Relaxed surfaces of Cs3Ti8O16 (C2/m)

Miller indices refer to the conventional cell with roughly a = 17.4 Å, b = 3.9 Å, c = 12.0 Å, beta = 99.9°. A slab's termination, or an adsorbate's site, needn't be the most stable one. Unless it was free, the lattice is the bulk crystal's, which may come from another functional.

A (100) slab (12 Cs, 64 O and 32 Ti atoms, net moment 12 μB), relaxed in r2SCAN:
108
Lattice="7.7765 0 0 0 11.978 0 0 0 33.3291" pbc="T T F"
Cs 0 9.12 8.465
Cs 0 3.126 8.664
Cs 3.888 3.126 8.658
O 1.94 4.584 10.349
O 5.837 4.584 10.349
O 1.895 7.631 10.286
O 5.881 7.631 10.286
O 1.896 10.61 10.294
O 5.881 10.61 10.294
O 1.94 1.671 10.35
O 5.837 1.671 10.35
Ti 1.94 0.136 11.368
Ti 5.837 0.136 11.368
Ti 1.94 6.128 11.361
Ti 5.837 6.128 11.361
Ti 1.966 9.118 11.419
Ti 5.811 9.118 11.419
Ti 1.945 3.131 11.642
Ti 5.832 3.131 11.642
O 3.888 0.148 11.934
O 0 0.152 11.939
O 0 3.123 11.939
O 3.888 3.123 11.921
O 0 6.109 11.92
O 3.888 6.113 11.915
O 0 9.122 11.91
O 3.888 9.122 11.922
O 1.95 7.624 12.916
O 5.827 7.624 12.916
O 1.95 10.615 12.926
O 5.827 10.615 12.926
O 1.942 1.575 13.006
O 5.835 1.575 13.006
O 1.942 4.686 12.997
O 5.834 4.686 12.997
Ti 3.888 1.641 13.449
Ti 0 4.619 13.447
Ti 3.888 4.614 13.433
Ti 0 7.618 13.44
Ti 0 10.635 13.432
Ti 3.888 10.645 13.447
Ti 0 1.634 13.465
Ti 3.888 7.61 13.453
O 0 9.119 14.541
O 3.888 9.119 14.547
O 0 0.089 14.608
O 3.888 0.092 14.613
O 0 3.135 14.62
O 3.888 3.135 14.611
O 0 6.164 14.568
O 3.888 6.161 14.571
Cs 1.942 5.288 16.643
Cs 5.834 5.288 16.643
Cs 1.947 1.537 16.665
Cs 5.83 1.537 16.665
Cs 1.942 9.765 16.687
Cs 5.834 9.765 16.687
O 0 2.985 18.721
O 3.888 2.983 18.717
O 0 11.917 18.709
O 3.888 11.917 18.718
O 0 5.934 18.788
O 3.888 5.933 18.782
O 0 8.889 18.761
O 3.888 8.892 18.758
Ti 0 1.441 19.865
Ti 3.888 1.433 19.88
Ti 0 4.417 19.897
Ti 3.888 4.408 19.882
Ti 0 7.435 19.889
Ti 3.888 7.443 19.876
Ti 0 10.433 19.882
Ti 3.888 10.439 19.896
O 1.942 1.499 20.323
O 5.835 1.499 20.323
O 1.942 10.367 20.332
O 5.834 10.367 20.332
O 1.95 4.438 20.403
O 5.827 4.438 20.403
O 1.95 7.429 20.413
O 5.827 7.429 20.413
O 0 2.922 21.39
O 3.888 2.926 21.395
O 0 5.931 21.42
O 3.888 5.93 21.407
O 0 8.944 21.409
O 3.888 8.94 21.414
O 0 11.93 21.39
O 3.888 11.929 21.408
Ti 1.945 11.922 21.687
Ti 5.832 11.922 21.687
Ti 1.966 5.934 21.91
Ti 5.811 5.934 21.91
Ti 1.94 2.939 21.961
Ti 5.837 2.939 21.961
Ti 1.94 8.925 21.968
Ti 5.837 8.925 21.968
O 1.94 1.404 22.979
O 5.837 1.404 22.979
O 1.896 4.442 23.035
O 5.881 4.442 23.035
O 1.895 7.422 23.043
O 5.881 7.422 23.043
O 1.94 10.468 22.98
O 5.837 10.468 22.98
Cs 0 11.927 24.665
Cs 3.888 11.927 24.671
Cs 0 5.932 24.864

A (20-1) slab (12 Cs, 64 O and 32 Ti atoms, net moment 6.6 μB), relaxed in r2SCAN:
108
Lattice="7.7765 0 0 1.9441 13.4471 0 0 0 31.4774" pbc="T T F"
Cs 1.907 12.767 8.09
O 7.791 10.799 8.947
O 3.855 10.843 8.972
O 7.771 6.911 9.114
O 3.889 6.97 9.123
O 1.943 8.704 9.12
O 5.829 8.707 9.15
Ti 3.887 8.967 9.266
Ti 7.775 8.953 9.257
Ti 1.945 6.528 9.591
Ti 5.828 6.523 9.595
O 2.063 4.832 9.663
O 5.709 4.828 9.664
Cs 3.881 2.336 9.942
Cs 7.777 3.05 10.584
Ti 3.915 11.528 10.703
Ti 7.752 11.47 10.703
O 3.865 13.346 10.692
O 7.795 13.385 10.735
O 1.974 11.139 11.071
O 5.799 11.121 11.093
Ti 1.944 9.015 11.25
O 3.888 9.31 11.18
O 7.769 9.322 11.167
O 1.93 7.13 11.338
O 5.844 7.117 11.35
Ti 5.825 8.996 11.276
Cs 3.885 5.132 12.427
Ti 5.831 0.354 12.545
Ti 1.948 0.373 12.603
O 2.005 2.245 12.649
O 5.774 2.231 12.643
O 3.888 11.687 12.792
O 7.778 11.686 12.795
O 3.91 0.018 12.945
O 7.757 0.048 12.951
O 1.901 9.517 13.193
O 5.871 9.508 13.206
Ti 1.944 11.306 13.175
Ti 5.832 11.306 13.202
Cs 7.779 6.793 13.7
Ti 1.938 2.668 14.482
Ti 5.837 2.651 14.473
O 1.92 4.522 14.593
O 5.855 4.516 14.592
O 1.943 0.549 14.674
O 5.834 0.535 14.681
O 3.887 2.343 14.88
O 7.777 2.323 14.868
O 1.989 11.778 14.993
O 5.79 11.784 15.009
Ti 3.893 0.209 15.072
Ti 7.771 0.194 15.062
Cs 3.881 8.788 15.325
Cs 7.783 9.812 16.153
Ti 5.828 4.944 16.406
Ti 1.95 4.959 16.416
O 1.9 6.822 16.484
O 5.875 6.816 16.468
O 1.943 2.829 16.609
O 5.834 2.81 16.597
O 3.887 4.618 16.797
O 7.777 4.604 16.804
O 3.865 0.637 16.885
O 7.801 0.631 16.885
Ti 3.883 2.502 17.005
Ti 7.783 2.485 16.995
Cs 3.885 11.806 17.777
Ti 1.944 7.294 18.303
Ti 5.832 7.294 18.276
O 1.987 9.083 18.285
O 5.793 9.092 18.271
O 1.963 5.105 18.526
O 5.811 5.135 18.532
O 3.887 6.914 18.682
O 7.777 6.913 18.685
O 3.947 2.922 18.834
O 7.715 2.908 18.829
Ti 3.889 4.799 18.932
Ti 7.773 4.78 18.875
Cs 5.836 0.02 19.05
O 1.958 11.47 20.139
O 5.821 11.483 20.128
Ti 1.944 9.585 20.228
Ti 5.84 9.604 20.201
O 3.896 9.278 20.311
O 7.776 9.29 20.298
O 1.914 7.461 20.407
O 5.866 7.479 20.385
O 3.87 5.215 20.743
O 7.8 5.254 20.785
Ti 3.913 7.13 20.774
Ti 7.749 7.072 20.774
Cs 1.943 2.103 20.893
Cs 5.84 2.817 21.535
O 4.011 0.325 21.813
O 7.658 0.321 21.815
Ti 1.944 12.072 21.886
Ti 5.837 12.076 21.883
Ti 3.89 9.647 22.221
Ti 7.778 9.633 22.212
O 5.836 9.893 22.327
O 1.945 9.896 22.358
O 7.776 11.63 22.354
O 3.894 11.689 22.363
O 3.874 7.8 22.53
O 7.809 7.757 22.506
Cs 1.982 5.833 23.388

A (203) slab (12 Cs, 64 O and 32 Ti atoms, net moment 8.5 μB), relaxed in r2SCAN with the first 42 atoms held:
108
Lattice="3.8882 0 0 -1.9441 30.3578 0 0 0 30.3347" pbc="T T F"
O 1.944 8.069 12.721
Cs 1.944 12.421 12.856
O 1.944 24.985 12.93
Ti 0 8.509 13.014
Ti 1.944 5.974 13.147
Cs 0 22.42 13.08
O 1.944 19.856 13.23
Cs 0 2.062 13.305
O 0 6.414 13.44
O 0 17.629 13.55
O 1.944 4.238 13.808
Ti 1.944 18.066 13.811
Ti 0 15.562 13.987
O 0 29.439 14.047
O 1.944 15.978 14.261
O 1.944 27.214 14.408
O 0 13.796 14.627
Ti 0 27.656 14.687
Ti 1.944 25.122 14.817
O 0 8.624 14.877
O 0 25.565 15.096
O 1.944 6.442 15.243
Ti 0 6.858 15.517
O 1.944 23.339 15.457
Ti 1.944 4.355 15.693
O 1.944 18.182 15.696
O 0 4.791 15.954
O 0 16.007 16.065
Cs 0 20.359 16.199
O 1.944 2.564 16.274
Cs 0 0 16.424
Ti 1.944 16.447 16.357
Ti 0 13.911 16.49
Cs 1.944 9.999 16.649
O 0 27.794 16.574
O 1.944 14.351 16.783
O 1.944 25.567 16.894
O 0 12.176 17.152
Ti 0 26.003 17.154
Ti 1.944 23.5 17.33
O 0 7.018 17.391
O 0 23.915 17.605
O 1.944 22.872 8.227
O 0 20.716 8.479
Ti 1.944 21.285 8.778
O 1.944 2.326 9.213
O 1.944 19.08 9.211
Ti 0 18.821 9.278
O 0 0.162 9.389
Cs 0 24.658 9.41
Cs 0 4.396 9.512
O 0 16.905 9.604
Ti 1.944 0.704 9.708
Cs 1.944 14.478 9.669
O 0 28.849 9.968
O 1.944 9.706 10.098
O 0 11.937 10.12
Ti 1.944 28.673 10.155
Ti 0 10.271 10.452
O 1.944 26.806 10.463
O 0 8.013 10.714
O 1.944 21.424 10.663
Ti 1.944 7.817 10.838
O 0 19.272 11.188
O 1.944 5.956 11.25
Ti 1.944 19.69 11.316
O 1.944 0.699 11.549
Ti 0 17.172 11.468
O 1.944 17.591 11.743
O 0 15.348 12.14
O 1.944 28.928 12.088
Ti 0 29.247 12.121
O 0 10.236 12.307
Ti 1.944 26.729 12.33
O 0 27.198 12.588
O 1.944 4.81 17.755
Ti 0 5.278 17.995
O 1.944 21.746 17.993
Ti 1.944 2.727 18.227
O 0 3.078 18.25
O 1.944 16.601 18.231
O 0 14.422 18.581
O 1.944 0.936 18.796
Ti 1.944 14.864 18.834
O 0 26.033 19.043
Ti 0 12.334 19.095
O 1.944 12.701 19.118
Ti 0 24.199 19.491
O 1.944 23.978 19.569
O 0 10.564 19.66
O 0 5.236 19.843
Cs 1.944 28.171 19.827
Ti 1.944 21.739 19.851
Ti 0 3.374 20.178
O 0 22.314 20.193
O 1.944 3.208 20.336
O 1.944 20.122 20.332
Cs 1.944 7.607 20.35
Cs 0 17.888 20.357
Ti 1.944 1.008 20.672
O 1.944 14.883 20.66
O 0 1.558 20.961
Ti 1.944 13.018 21.044
O 0 12.854 21.188
O 0 29.783 21.218
Ti 0 10.628 21.535
O 1.944 11.201 21.83
O 0 9.031 22.017

A (20-1) slab (6 Cs, 32 O and 16 Ti atoms, net moment 3.2 μB), relaxed in r2SCAN:
54
Lattice="3.8882 0 0 1.9441 13.4471 0 0 0 30.2123" pbc="T T F"
O 3.888 6.1 8.337
O 1.944 3.956 8.528
O 3.888 2.204 8.595
Ti 3.888 4.263 8.637
Ti 1.944 1.812 9.046
Cs 1.944 10.903 9.066
O 1.944 0.097 9.164
Ti 3.888 6.85 10.004
O 3.888 8.725 10.079
O 1.944 6.467 10.436
O 3.888 4.652 10.546
Ti 1.944 4.34 10.619
O 1.944 2.442 10.802
Cs 3.888 0.093 11.579
Ti 3.888 9.157 11.918
O 3.888 11.037 11.991
O 3.888 7.05 12.134
O 1.944 8.855 12.299
Ti 1.944 6.661 12.532
O 1.944 4.874 12.562
Cs 3.888 3.037 13.752
Ti 3.888 11.436 13.849
O 3.888 9.338 14.032
O 3.888 13.333 13.961
O 1.944 11.137 14.242
O 1.944 7.155 14.34
Ti 1.944 9.019 14.429
Ti 1.944 0.281 15.784
O 1.944 2.145 15.872
O 3.888 11.61 15.971
O 1.944 13.409 16.181
O 1.944 9.414 16.251
Ti 1.944 11.311 16.363
Cs 3.888 6.263 16.461
Ti 1.944 2.639 17.681
O 1.944 4.426 17.651
O 1.944 0.445 17.913
O 3.888 2.25 18.078
O 1.944 11.71 18.222
Ti 3.888 0.143 18.294
Cs 3.888 9.207 18.633
O 1.944 6.858 19.41
Ti 1.944 4.96 19.594
O 3.888 4.648 19.667
O 1.944 2.833 19.777
O 3.888 0.575 20.134
Ti 3.888 2.45 20.208
O 1.944 9.202 21.048
Cs 3.888 11.845 21.146
Ti 1.944 7.488 21.166
Ti 3.888 5.037 21.575
O 3.888 7.096 21.617
O 1.944 5.344 21.684
O 3.888 3.2 21.875

A (203) slab (12 Cs, 64 O and 32 Ti atoms, net moment 7.3 μB), relaxed in r2SCAN with the first 42 atoms held:
108
Lattice="3.8882 0 0 -1.9441 30.3578 0 0 0 29.6243" pbc="T T F"
O 1.944 2.307 12.412
Ti 0 18.838 12.41
O 1.944 19.274 12.671
O 0 0.132 12.781
Cs 0 4.484 12.916
O 0 17.047 12.99
Ti 1.944 0.572 13.074
Cs 1.944 14.483 13.14
Ti 1.944 28.394 13.207
O 0 11.919 13.29
Cs 0 24.482 13.365
O 0 28.834 13.5
O 1.944 9.692 13.61
Ti 0 10.128 13.871
O 1.944 26.659 13.869
Ti 1.944 7.625 14.047
O 1.944 21.501 14.107
O 0 8.041 14.321
O 0 19.276 14.468
O 1.944 5.859 14.687
Ti 1.944 19.719 14.747
O 1.944 0.687 14.938
Ti 0 17.185 14.877
O 1.944 17.627 15.156
O 1.944 28.863 15.303
O 0 15.402 15.517
Ti 0 29.279 15.578
O 0 10.245 15.756
Ti 1.944 26.775 15.753
O 0 27.211 16.014
O 1.944 8.069 16.125
Cs 1.944 12.421 16.259
O 1.944 24.985 16.334
Ti 0 8.509 16.418
Cs 0 22.42 16.484
Ti 1.944 5.974 16.55
O 1.944 19.856 16.634
Cs 0 2.062 16.709
O 0 6.414 16.843
O 0 17.629 16.954
O 1.944 4.238 17.212
Ti 1.944 18.066 17.215
O 0 15.045 8.36
Ti 0 1.184 8.541
O 1.944 1.697 8.47
O 1.944 12.899 8.609
Ti 0 13.459 8.907
O 1.944 29.746 8.856
O 0 11.249 9.216
O 1.944 24.808 9.303
Cs 0 27.115 9.259
Ti 1.944 11.07 9.375
O 0 22.618 9.449
Cs 1.944 16.81 9.567
Cs 0 6.491 9.736
O 1.944 9.189 9.714
Ti 1.944 23.196 9.768
O 1.944 20.931 10.053
Ti 0 20.785 10.222
O 1.944 4.135 10.28
O 0 1.886 10.385
Ti 1.944 2.435 10.459
O 0 18.917 10.547
O 0 13.523 10.774
Ti 1.944 30.081 10.754
O 1.944 0.047 11.001
O 1.944 11.367 11.304
Ti 0 11.732 11.336
O 1.944 28.263 11.387
Ti 1.944 9.195 11.562
O 1.944 23.138 11.623
O 0 9.652 11.811
O 1.944 7.441 12.157
O 0 21.026 12.158
Ti 1.944 21.347 12.187
Ti 0 15.556 17.438
O 1.944 15.878 17.466
O 0 29.463 17.467
O 1.944 27.252 17.814
O 0 13.765 18.001
Ti 0 27.709 18.063
O 0 8.641 18.238
Ti 1.944 25.171 18.289
O 0 25.536 18.321
O 1.944 6.499 18.624
Ti 0 6.822 18.87
O 1.944 23.381 18.851
O 1.944 17.986 19.078
Ti 1.944 4.111 19.165
O 0 4.66 19.239
O 1.944 2.411 19.345
Ti 1.944 16.118 19.402
O 0 15.973 19.571
Cs 0 0.055 19.888
Ti 0 13.708 19.856
O 0 27.714 19.91
Cs 0 20.093 20.058
O 1.944 14.285 20.175
Ti 0 25.834 20.249
O 0 12.096 20.321
Cs 1.944 9.789 20.365
O 1.944 25.654 20.408
Ti 1.944 23.445 20.717
O 0 7.158 20.768
O 0 24.005 21.016
Ti 0 5.362 21.083
O 1.944 4.849 21.155
O 1.944 21.858 21.264

A (110) slab (9 Cs, 48 O and 24 Ti atoms, net moment 5 μB), relaxed in r2SCAN:
81
Lattice="8.8296 0 0 -2.0856 11.795 0 0 0 26.8258" pbc="T T F"
O 1.916 4.884 8.032
O 1.464 7.837 7.969
O 0.783 10.711 8.118
O 2.28 1.947 8.189
Ti 3.705 0.649 8.565
Ti 3.112 3.531 8.612
Ti 2.639 6.514 8.634
Ti 2.082 9.512 8.593
O 4.717 2.398 8.704
O 3.194 11.135 8.748
O 4.251 5.328 8.895
O 3.772 8.222 8.913
Cs -1.31 7.42 9.262
Cs 8.211 3.378 9.403
Cs -1.874 11.459 9.546
O 3.403 0.563 10.405
O 2.374 6.492 10.416
O 1.97 9.425 10.446
O 3.008 3.554 10.466
Ti 4.779 2.161 10.721
Ti 3.177 11.35 10.732
Ti 4.372 5.244 10.807
Ti 3.828 8.336 10.794
O 6.345 1.12 11.011
O 5.654 4.034 10.99
O 5.07 6.963 11.096
O 4.63 9.905 11.063
O 1.354 1.756 11.988
O 0.808 4.637 11.994
O 0.281 7.662 11.966
O -0.22 10.571 12.024
Ti 2.82 0.471 12.266
Ti 2.129 3.381 12.282
Ti 1.62 6.334 12.257
Ti 1.082 9.303 12.254
O 3.352 5.126 12.531
O 2.354 11.014 12.539
O 3.906 2.205 12.597
O 2.827 8.083 12.558
Cs 7.27 3.47 13.368
Cs 5.888 11.644 13.413
Cs 6.592 8.022 13.457
O 1.126 9.287 14.229
O 2.678 0.478 14.287
O 2.204 3.41 14.268
O 1.68 6.367 14.295
Ti 2.903 8.112 14.543
Ti 3.95 2.189 14.572
Ti 3.412 5.158 14.569
Ti 2.211 11.021 14.56
O 5.252 0.921 14.802
O 4.224 6.855 14.832
O 3.677 9.736 14.838
O 4.751 3.83 14.859
O -0.038 4.53 15.73
O 0.402 1.587 15.763
O -0.622 7.458 15.836
O -1.313 10.373 15.815
Ti 1.203 3.156 16.032
Ti 0.66 6.248 16.018
Ti 1.854 0.142 16.093
Ti 0.253 9.331 16.104
O 3.062 2.067 16.38
O 2.658 5.001 16.41
O 2.024 7.938 16.36
O 1.628 10.929 16.421
Cs 6.905 0.033 17.28
Cs 5.651 8.114 17.423
Cs 6.342 4.072 17.564
O 1.26 3.27 17.913
O 0.781 6.164 17.93
O 1.838 0.357 18.077
O 0.315 9.094 18.122
Ti 2.95 1.981 18.233
Ti 2.393 4.979 18.192
Ti 1.92 7.961 18.213
Ti 1.327 10.844 18.26
O 2.752 9.545 18.637
O 4.248 0.781 18.708
O 3.116 6.608 18.794
O 3.568 3.655 18.857

A (111) slab (9 Cs, 48 O and 24 Ti atoms, net moment 5 μB), relaxed in r2SCAN:
81
Lattice="8.8296 0 0 -1.2294 12.5331 0 0 0 27.2532" pbc="T T F"
O 1.96 12.08 8.186
Cs -0.13 6.792 8.345
O 4.749 9.631 8.255
O 6.264 5.132 8.534
Ti 3.48 11 8.528
O 5.536 0.027 9.168
O 2.303 2.225 9.152
Ti 3.689 0.991 9.279
O 3.614 7.172 9.297
Ti 5.189 6.029 9.509
Cs -0.867 11.514 9.455
O 6.126 7.595 9.939
Ti 4.692 8.799 9.895
O 2.851 10.008 10.049
O 4.676 2.498 10.102
Cs 7.703 2.945 10.118
O 1.798 5.116 10.053
Ti 2.992 3.657 10.153
Ti 2.555 6.607 10.888
O 5.447 10.281 10.908
O 3.489 0.292 10.985
O 4.369 5.186 10.97
O 1.243 7.831 10.978
Ti 4.099 11.528 10.956
O 3.765 8.106 11.73
Ti 2.087 9.459 11.739
O 6.09 0.63 11.849
O 0.661 10.61 11.891
Ti 4.775 1.845 11.95
O 3.03 3.153 12.043
Cs 7.453 7.803 12.542
O 5.59 3.348 12.692
O 3.17 10.955 12.659
Ti 1.443 12.178 12.712
O 2.587 5.943 12.761
O 1.276 0.945 12.866
Ti 4.295 4.665 12.885
O 3.801 1.205 13.575
Ti 2.083 2.409 13.619
O 5.092 6.19 13.567
Ti 3.805 7.544 13.634
Cs 6.744 11.243 13.627
O 0.796 3.763 13.686
O 2.087 8.748 13.678
Ti 1.593 5.287 14.368
O 4.611 9.008 14.387
O 3.301 4.009 14.492
Ti 3.216 10.308 14.542
O 0.298 6.605 14.562
O 1.488 11.531 14.594
Cs 7.265 2.149 14.712
O 2.858 6.8 15.211
Ti 1.113 8.107 15.303
O -0.202 9.322 15.404
O 3.998 11.876 15.362
Ti 3.8 0.494 15.515
O 2.123 1.846 15.523
O 4.645 2.122 16.276
O 1.519 4.766 16.284
O 2.399 9.661 16.268
Ti 0.56 10.958 16.297
O -0.789 12.205 16.345
Ti 3.333 3.346 16.366
Ti 2.896 6.295 17.1
Cs 7.015 7.007 17.135
O 4.09 4.836 17.2
O 1.212 7.454 17.151
O 1.808 12.478 17.205
O 8.592 2.358 17.314
Ti 1.195 1.154 17.358
Ti 0.699 3.924 17.745
Cs 5.525 10.972 17.798
O 2.274 2.78 17.956
Ti 2.199 8.961 17.974
O 3.585 7.728 18.102
O 0.352 9.925 18.085
O -0.376 4.821 18.719
Ti 1.178 11.486 18.725
Cs 6.018 3.161 18.909
O 1.139 0.322 18.998
O 2.698 10.405 19.067

A (101) slab (9 Cs, 48 O and 24 Ti atoms, net moment 5.2 μB), relaxed in r2SCAN with the first 27 atoms held:
81
Lattice="3.8882 0 0 0 22.6684 0 0 0 28.3742" pbc="T T F"
O 1.944 1.401 12.668
O 1.944 10.503 12.683
O 0 12.753 12.696
O 0 21.857 12.708
Ti 1.944 8.394 12.81
Ti 0 19.726 12.845
Cs 1.944 15.311 12.925
Ti 0 10.896 13.006
Ti 1.944 22.228 13.04
O 0 8.765 13.143
O 1.944 6.553 13.183
O 0 17.869 13.155
O 1.944 20.119 13.168
Cs 0 2.499 14.622
O 1.944 8.527 14.931
O 0 10.733 14.887
O 0 19.856 14.946
O 1.944 22.11 14.917
Ti 1.944 6.392 15.043
Ti 0 17.727 15.042
Ti 0 8.919 15.286
Ti 1.944 20.253 15.287
O 1.944 4.578 15.442
O 0 6.784 15.398
O 0 15.869 15.412
O 1.944 18.124 15.383
Cs 1.944 12.812 15.706
O 0 3.225 8.237
O 1.944 14.412 8.177
Cs 0 7.972 8.321
O 0 16.585 8.293
O 1.944 5.42 8.51
O 1.944 1.473 8.579
Ti 1.944 3.721 8.629
Ti 1.944 12.417 8.609
O 0 12.647 8.592
Ti 0 14.93 8.587
Ti 0 1.242 8.712
O 1.944 10.385 8.704
Cs 1.944 18.686 8.844
O 0 22.028 8.785
O 0 14.675 10.447
O 1.944 3.421 10.454
Ti 1.944 10.351 10.524
O 1.944 12.444 10.59
Ti 0 21.693 10.587
O 0 1.228 10.663
Ti 1.944 1.57 10.754
Ti 0 12.866 10.78
O 1.944 8.478 10.939
O 0 10.723 10.89
O 0 19.904 10.947
O 1.944 22.099 10.908
Cs 0 5.562 11.192
Cs 0 0.04 17.245
O 1.944 6.529 17.202
O 0 8.747 17.171
O 0 17.891 17.189
O 1.944 20.116 17.199
Ti 1.944 4.404 17.375
O 0 4.722 17.429
Ti 0 15.771 17.355
O 1.944 16.103 17.44
Ti 0 6.931 17.509
Ti 1.944 18.276 17.487
O 1.944 2.505 17.583
O 0 13.912 17.658
O 0 6.583 19.322
O 1.944 18.008 19.346
Ti 1.944 2.21 19.418
Ti 0 4.697 19.38
Cs 1.944 9.759 19.39
Ti 1.944 16.085 19.392
O 1.944 4.434 19.536
Ti 0 13.626 19.484
O 0 15.888 19.541
O 1.944 0.504 19.59
O 0 11.957 19.741
O 0 2.69 19.797
O 1.944 14.146 19.877
Cs 0 20.306 19.944

A (11-1) slab (9 Cs, 48 O and 24 Ti atoms, net moment 5 μB), relaxed in r2SCAN:
81
Lattice="8.8296 0 0 -2.9417 12.2449 0 0 0 27.0868" pbc="T T F"
Cs -0.993 5.809 8.139
O 4.878 9.593 8.158
O 4.692 1.733 8.294
O 0.013 10.757 8.645
Cs 8.039 0.098 8.74
Ti 3.952 8.268 8.681
Ti 3.967 0.088 8.817
O 2.702 6.449 8.778
O 5.249 6.892 9.091
O 2.451 11.252 9.351
Ti 4.154 5.479 9.545
O 5.613 4.181 9.587
Ti 1.195 9.639 9.556
O 3.091 3.73 9.665
O 0.425 7.924 9.704
Ti 4.698 2.641 9.903
O 2.956 8.65 10.31
O 3.351 0.835 10.42
Ti 1.736 6.83 10.422
O 0.912 5.206 10.68
O 5.973 1.534 10.844
Cs 6.586 9.217 10.806
O 3.542 5.882 11.217
Ti 2.204 12.165 11.161
Ti 2.154 3.924 11.347
O 1.143 10.282 11.457
O 1.291 2.412 11.658
O 3.699 10.957 11.889
O 3.872 2.993 11.989
Ti 2.91 9.391 12.142
Ti 2.769 1.154 12.225
Cs 7.237 4.476 12.165
O 1.718 7.475 12.293
O -1.089 11.785 12.556
O 4.214 8.197 12.857
O 4.382 0.154 13.001
Ti 3.425 6.55 13.108
O 2.228 4.683 13.199
Ti 0.24 10.66 13.233
O -0.562 9.014 13.395
Cs 7.973 1.029 13.543
O 4.737 5.289 13.692
Ti 3.935 3.643 13.854
O 1.948 9.62 13.888
Ti 0.75 7.753 13.979
O 2.736 1.904 14.085
O -0.039 6.106 14.23
O 5.265 2.518 14.531
O 2.458 6.828 14.794
Ti 4.348 0.904 14.862
Ti 1.266 4.911 14.945
Cs 5.768 9.827 14.922
O 0.303 11.31 15.097
O 0.476 3.346 15.197
O 2.884 11.891 15.429
O 3.032 4.021 15.629
Ti 2.022 10.379 15.74
Ti 1.971 2.138 15.926
O 0.634 8.421 15.87
O 1.145 0.524 16.243
Cs 6.419 5.086 16.281
O 3.264 9.097 16.407
O 3.766 1.223 16.667
Ti 2.44 7.472 16.665
O 1.22 5.652 16.777
Ti -0.523 11.662 17.184
O 3.751 6.379 17.383
O 1.085 10.573 17.422
Ti 2.98 4.664 17.531
Ti 0.021 8.824 17.542
O -1.437 10.122 17.499
O 1.725 3.051 17.736
O -1.073 7.411 17.996
Ti 3.15 1.97 18.269
Cs 7.908 1.96 18.347
O 1.473 7.853 18.308
O 4.163 3.546 18.441
Ti 0.224 6.035 18.406
O 2.425 0.325 18.792
O -0.703 4.71 18.929
Cs 5.168 8.494 18.947
